Relaxed surfaces of Nb13N12Hg3 (P-6m2)

Miller indices refer to the conventional cell with roughly a = 3.0 Å, c = 45.0 Å. A slab's termination, or an adsorbate's site, needn't be the most stable one. Unless it was free, the lattice is the bulk crystal's, which may come from another functional.

A (0001) slab (3 Hg, 12 N and 13 Nb atoms), relaxed in r2SCAN with the first 23 atoms held:
28
Lattice="2.9631 0 0 -1.4815 2.5661 0 0 0 57.0493" pbc="T T F"
Nb 0 0 12.757
N 1.482 0.855 14.198
Nb 0 0 15.635
N 1.482 0.855 17.072
Nb 0 0 18.508
N 1.482 0.855 19.945
Nb 0 0 21.381
N 1.482 0.855 22.818
Nb 0 0 24.254
N 1.482 0.855 25.691
Nb 0 0 27.127
N 1.482 0.855 28.563
Nb 0 0 30
N 1.482 0.855 31.436
Nb 0 0 32.873
N 1.482 0.855 34.309
Nb 0 0 35.746
N 1.482 0.855 37.182
Nb 0 0 38.619
N 1.482 0.855 40.056
Nb 0 0 41.497
N 1.482 0.855 42.913
Nb 0 0 44.358
Hg 0 1.711 7.342
Nb 0 0 9.9
N 1.482 0.855 11.346
Hg 0 1.711 46.887
Hg 0 0 49.825

A (0001) slab (6 Hg, 24 N and 26 Nb atoms), relaxed in r2SCAN with the first 50 atoms held:
56
Lattice="2.9631 0 0 0 5.1322 0 0 0 59.8447" pbc="T T F"
Nb 0 0 12.691
Nb 1.482 2.566 12.691
N 1.482 0.855 14.136
N 0 3.421 14.136
Nb 0 0 15.552
Nb 1.482 2.566 15.552
N 1.482 0.855 16.994
N 0 3.421 16.994
Nb 0 0 18.43
Nb 1.482 2.566 18.43
N 1.482 0.855 19.867
N 0 3.421 19.867
Nb 0 0 21.303
Nb 1.482 2.566 21.303
N 1.482 0.855 22.74
N 0 3.421 22.74
Nb 0 0 24.177
Nb 1.482 2.566 24.177
N 1.482 0.855 25.613
N 0 3.421 25.613
Nb 0 0 27.049
Nb 1.482 2.566 27.049
N 1.482 0.855 28.486
N 0 3.421 28.486
Nb 0 0 29.922
Nb 1.482 2.566 29.922
N 1.482 0.855 31.359
N 0 3.421 31.359
Nb 0 0 32.795
Nb 1.482 2.566 32.795
N 1.482 0.855 34.231
N 0 3.421 34.231
Nb 0 0 35.668
Nb 1.482 2.566 35.668
N 1.482 0.855 37.104
N 0 3.421 37.104
Nb 0 0 38.541
Nb 1.482 2.566 38.541
N 1.482 0.855 39.977
N 0 3.421 39.977
Nb 0 0 41.414
Nb 1.482 2.566 41.414
N 1.482 0.855 42.851
N 0 3.421 42.851
Nb 0 0 44.293
Nb 1.482 2.566 44.293
N 1.482 0.855 45.709
N 0 3.421 45.709
Nb 0 0 47.153
Nb 1.482 2.566 47.153
Hg 0 1.387 7.183
Hg 1.482 4.242 10.139
Hg 0 1.682 10.162
Hg 0 1.676 49.706
Hg 1.482 4.248 49.682
Hg 1.482 3.953 52.661

A (0001) slab (9 Hg, 36 N and 39 Nb atoms), relaxed in r2SCAN with the first 69 atoms held:
84
Lattice="5.1322 0 0 2.5661 4.4446 0 0 0 57.0493" pbc="T T F"
Nb 0 0 12.757
Nb 2.566 1.482 12.757
Nb 5.132 2.963 12.757
N 3.421 0 14.198
N 0.855 1.482 14.198
N 3.421 2.963 14.198
Nb 0 0 15.635
Nb 2.566 1.482 15.635
Nb 5.132 2.963 15.635
N 3.421 0 17.072
N 0.855 1.482 17.072
N 3.421 2.963 17.072
Nb 0 0 18.508
Nb 2.566 1.482 18.508
Nb 5.132 2.963 18.508
N 3.421 0 19.945
N 0.855 1.482 19.945
N 3.421 2.963 19.945
Nb 0 0 21.381
Nb 2.566 1.482 21.381
Nb 5.132 2.963 21.381
N 3.421 0 22.818
N 0.855 1.482 22.818
N 3.421 2.963 22.818
Nb 0 0 24.254
Nb 2.566 1.482 24.254
Nb 5.132 2.963 24.254
N 3.421 0 25.691
N 0.855 1.482 25.691
N 3.421 2.963 25.691
Nb 0 0 27.127
Nb 2.566 1.482 27.127
Nb 5.132 2.963 27.127
N 3.421 0 28.563
N 0.855 1.482 28.563
N 3.421 2.963 28.563
Nb 0 0 30
Nb 2.566 1.482 30
Nb 5.132 2.963 30
N 3.421 0 31.436
N 0.855 1.482 31.436
N 3.421 2.963 31.436
Nb 0 0 32.873
Nb 2.566 1.482 32.873
Nb 5.132 2.963 32.873
N 3.421 0 34.309
N 0.855 1.482 34.309
N 3.421 2.963 34.309
Nb 0 0 35.746
Nb 2.566 1.482 35.746
Nb 5.132 2.963 35.746
N 3.421 0 37.182
N 0.855 1.482 37.182
N 3.421 2.963 37.182
Nb 0 0 38.619
Nb 2.566 1.482 38.619
Nb 5.132 2.963 38.619
N 3.421 0 40.056
N 0.855 1.482 40.056
N 3.421 2.963 40.056
Nb 0 0 41.497
Nb 2.566 1.482 41.497
Nb 5.132 2.963 41.497
N 3.421 0 42.913
N 0.855 1.482 42.913
N 3.421 2.963 42.913
Nb 0 0 44.358
Nb 2.566 1.482 44.358
Nb 5.132 2.963 44.358
Hg 1.711 0 7.342
Hg 4.277 1.482 7.342
Hg 1.711 2.963 7.342
Nb 0 0 9.901
Nb 2.566 1.482 9.901
Nb 5.132 2.963 9.901
N 3.421 0 11.346
N 0.855 1.482 11.346
N 3.421 2.963 11.346
Hg 1.699 0.021 46.882
Hg 4.264 1.463 46.88
Hg 1.733 2.965 46.88
Hg 5.149 2.933 49.449
Hg 2.584 1.451 50.202
Hg 2.584 4.414 50.202
